Relaxed surfaces of Zr8O15 (P1)

Miller indices refer to the conventional cell with roughly a = 7.5 Å, b = 6.8 Å, c = 7.4 Å, alpha = 63.7°, beta = 65.3°, gamma = 62.0°. A slab's termination, or an adsorbate's site, needn't be the most stable one. Unless it was free, the lattice is the bulk crystal's, which may come from another functional.

A (001) slab (30 O and 16 Zr atoms), relaxed in r2SCAN with the first 21 atoms held:
46
Lattice="6.7562 0 0 -3.2986 6.5662 0 0 0 27.0113" pbc="T T F"
O -0.152 5.612 11.059
O 5.383 2.213 11.225
Zr 1.823 6.547 11.579
O 2.051 4.502 11.663
Zr 0.083 3.614 11.874
Zr 3.356 2.947 11.991
O 1.397 2.058 12.203
Zr 1.632 0 12.283
O -1.908 4.361 12.591
O 3.606 0.935 12.796
O 6.419 0.087 13.174
O 0.299 4.141 13.837
O 3.139 3.281 14.279
O -1.456 6.35 14.467
Zr -1.673 4.161 14.75
O 5.315 2.113 14.836
Zr 3.388 1.222 15.039
Zr -0.108 0.551 15.174
Zr 1.61 4.191 15.427
O 1.391 6.227 15.387
O 1.402 1.974 15.77
O 3.712 2.3 7.51
O -0.029 1.497 8.051
O 1.87 4.554 8.124
O 2.079 0.216 8.373
Zr 1.956 2.376 8.379
Zr 3.584 6.047 8.71
O -1.841 4.428 8.756
Zr 5.081 2.381 8.979
Zr 0.124 5.302 8.971
O 4.909 0.195 9.476
O 3.093 2.433 10.039
O -2.925 6.379 10.664
O -0.407 4.347 16.371
O 3.627 1.682 17.002
O -0.323 0.769 17.336
O 1.869 3.962 17.515
Zr 1.654 1.772 18.042
Zr 3.285 5.395 18.094
Zr -0.14 4.682 18.329
O -1.506 6.277 18.31
Zr 4.795 1.758 18.623
O 4.625 3.897 18.594
O 0.045 2.717 19.032
O 1.482 6.087 18.971
O 3.025 1.862 19.485

A (010) slab (60 O and 32 Zr atoms), relaxed in r2SCAN with the first 38 atoms held:
92
Lattice="7.4209 0 0 -1.2117 13.3191 0 0 0 26.3771" pbc="T T F"
O 6.16 4.031 11.009
O 1.844 10.69 11.009
O -0.074 1.065 11.257
O 3.031 7.724 11.257
O 2.437 3.704 11.41
O 5.542 10.363 11.41
Zr 2.344 5.87 11.808
Zr 5.449 12.529 11.808
Zr 0.445 2.945 11.898
Zr 3.549 9.605 11.898
Zr 6.355 6.101 12.043
Zr 2.038 12.761 12.043
Zr 4.475 3.18 12.111
Zr 0.159 9.839 12.111
O 4.408 5.326 12.489
O 0.091 11.986 12.489
O 3.793 1.306 12.656
O -0.523 7.965 12.656
O 0.597 4.979 12.899
O 3.702 11.638 12.899
O 6.18 2.742 13.189
O 1.863 9.401 13.189
O 1.22 2.036 13.58
O 4.324 8.696 13.58
O 2.483 6.486 13.884
O 5.587 13.146 13.884
O 3.574 3.509 14.061
O -0.742 10.169 14.061
O 6.06 6.174 14.311
O 1.743 12.833 14.311
Zr 2.919 1.647 14.654
Zr 4.141 5.36 14.717
Zr 6.024 8.306 14.654
Zr -0.176 12.02 14.717
Zr 6.94 1.833 14.899
Zr 2.624 8.493 14.899
Zr 0.735 5.588 14.972
Zr 3.84 12.248 14.972
O 4.348 3.923 8.003
O 0.039 10.457 8.03
O 2.484 1.568 8.281
O -0.415 5.228 8.323
O 2.634 11.954 8.329
O 5.636 8.222 8.354
O 6.181 1.418 8.517
O 1.785 8.074 8.622
Zr 4.152 0.434 9.024
Zr 6.029 3.497 8.955
Zr -0.152 7.04 9.007
Zr 1.739 10.193 8.971
Zr 2.801 3.531 9.217
Zr 5.918 10.219 9.24
Zr 0.717 0.828 9.296
Zr 3.825 7.483 9.321
O 0.726 2.926 9.655
O 2.996 5.595 9.708
O 3.82 9.56 9.669
O 6.151 12.266 9.715
O 4.325 2.507 10.114
O 2.443 0.192 10.348
O 5.529 6.778 10.332
O 0.621 6.385 10.784
O 3.731 13 10.769
O 4.966 1.036 15.357
O 0.642 7.713 15.351
O -0.085 3.762 15.5
O 3.044 10.42 15.538
O 2.43 5.018 15.984
O 5.533 11.732 15.999
O 0.62 11.326 16.449
O 4.927 4.682 16.461
O 3.031 2.106 16.678
O 6.126 8.89 16.651
O 6.725 1.837 17.079
O 0.08 5.851 17.084
O 2.387 8.49 17.116
O 3.163 12.532 17.166
Zr 4.655 1.221 17.541
Zr 6.678 3.968 17.456
Zr 2.36 10.62 17.501
Zr 0.262 7.886 17.562
Zr 1.342 1.322 17.737
Zr 6.366 11.052 17.747
Zr 3.249 4.37 17.764
Zr 4.462 7.962 17.817
O 1.209 3.375 18.22
O 4.311 10.04 18.255
O 3.503 6.186 18.422
O -0.726 12.865 18.416
O 4.938 3.2 18.456
O 0.585 9.873 18.467
O 6.162 7.522 18.779

A (001) slab (90 O and 48 Zr atoms), relaxed in r2SCAN with the first 54 atoms held:
138
Lattice="7.3481 0 0 1.7505 18.1117 0 0 0 27.6741" pbc="T T F"
O 2.535 0.339 11.647
O 5.567 6.377 11.647
O 1.252 12.414 11.647
Zr 2.604 2.461 11.851
Zr 5.637 8.498 11.851
Zr 8.67 14.535 11.851
Zr 3.574 5.886 11.986
Zr 6.606 11.924 11.986
Zr 2.291 17.961 11.986
O 0.624 1.999 12.198
Zr 6.055 2.717 12.239
O 3.657 8.036 12.198
Zr 1.74 8.754 12.239
O 6.69 14.073 12.198
Zr 4.772 14.792 12.239
O 4.167 3.899 12.581
O 7.2 9.936 12.581
O 2.885 15.973 12.581
O 7.008 4.473 13.177
O 2.693 10.51 13.177
O 5.726 16.547 13.177
O 2.932 2.058 13.837
O 5.965 8.096 13.837
O 1.649 14.133 13.837
O 3.94 5.975 14.208
O 6.973 12.012 14.208
O 2.657 18.049 14.208
O 5.767 2.555 14.374
O 1.451 8.592 14.374
O 4.484 14.629 14.374
Zr 3.89 3.79 14.728
Zr 6.922 9.827 14.728
Zr 2.607 15.865 14.728
O 1.96 4.505 14.812
O 4.992 10.542 14.812
O 8.025 16.579 14.812
Zr 6.365 0.624 15.023
Zr 2.05 6.661 15.023
Zr 5.082 12.699 15.023
Zr 7.332 4.037 15.14
Zr 3.017 10.074 15.14
Zr 6.05 16.111 15.14
O 4.385 0.149 15.352
Zr 2.44 0.863 15.432
O 7.417 6.186 15.352
Zr 5.473 6.9 15.432
O 3.102 12.223 15.352
Zr 8.506 12.937 15.432
O 0.578 2.068 15.74
O 3.611 8.105 15.74
O 6.644 14.142 15.74
O 5.422 4.716 15.945
O 1.107 10.753 15.945
O 4.139 16.791 15.945
O 2.926 5.877 7.496
O 5.927 11.904 7.499
O 0.792 3.627 7.933
O 3.814 9.624 7.934
O 6.84 15.674 7.925
O 2.742 0.377 8.033
O 5.788 6.429 8.038
O 1.452 12.475 8.029
O 6.124 2.125 8.335
Zr 3.776 7.432 8.386
O 1.774 8.217 8.37
Zr 6.784 13.447 8.374
O 4.793 14.26 8.367
Zr 0.764 1.46 8.487
Zr 6.315 4.336 8.637
Zr 1.986 10.36 8.646
O 2.926 15.892 8.638
Zr 4.991 16.398 8.637
O 4.277 3.791 8.678
O 7.289 9.851 8.706
Zr 4.186 1.649 8.926
Zr 2.367 4.64 8.928
Zr 5.373 10.656 8.946
Zr 2.872 13.748 8.932
Zr 7.207 7.706 8.951
Zr 8.338 16.619 9.067
O 7.849 5.754 9.436
O 3.518 11.786 9.425
O 6.552 17.802 9.443
O 2.33 2.408 9.671
O 5.358 8.458 9.669
O 8.375 14.48 9.696
O 0.237 0.261 9.968
O 3.297 6.334 9.991
O 6.321 12.369 9.992
O 6.502 3.926 10.594
O 2.181 9.968 10.607
O 5.178 16.014 10.606
O 4.588 1.735 11.049
O 3.294 13.819 11.049
O 7.607 7.781 11.063
O 2.025 4.507 11.291
O 5.055 10.544 11.29
O 8.086 16.573 11.298
Zr 7.525 5.632 11.561
Zr 3.205 11.676 11.556
Zr 6.22 17.718 11.563
O 6.544 8.597 16.346
O 2.224 14.631 16.345
O 3.49 2.569 16.358
O 6.707 0.187 16.981
O 2.411 6.19 16.977
O 5.443 12.24 16.971
O 7.66 4.127 17.341
O 3.367 10.135 17.395
O 6.397 16.182 17.4
O 2.12 0.761 17.539
O 5.176 6.826 17.554
O 8.195 12.857 17.556
Zr 0.3 1.936 18.037
Zr 3.311 7.959 18.009
Zr 6.351 14.012 18.007
Zr 5.815 4.853 18.063
Zr 1.489 10.88 18.083
Zr 4.517 16.923 18.079
Zr 3.68 2.199 18.336
O 5.72 2.71 18.262
Zr 6.733 8.193 18.303
O 1.421 8.784 18.339
Zr 2.41 14.231 18.301
O 4.448 14.825 18.334
O 3.902 4.338 18.637
Zr 1.909 5.147 18.616
O 6.856 10.326 18.633
Zr 4.945 11.215 18.609
O 2.534 16.369 18.626
Zr 7.973 17.256 18.607
O 4.169 0.126 18.961
O 1.864 2.938 19.049
O 7.233 6.124 18.971
O 2.894 12.166 18.97
O 7.094 0.69 19.48
O 2.764 6.71 19.465
O 5.814 12.77 19.466
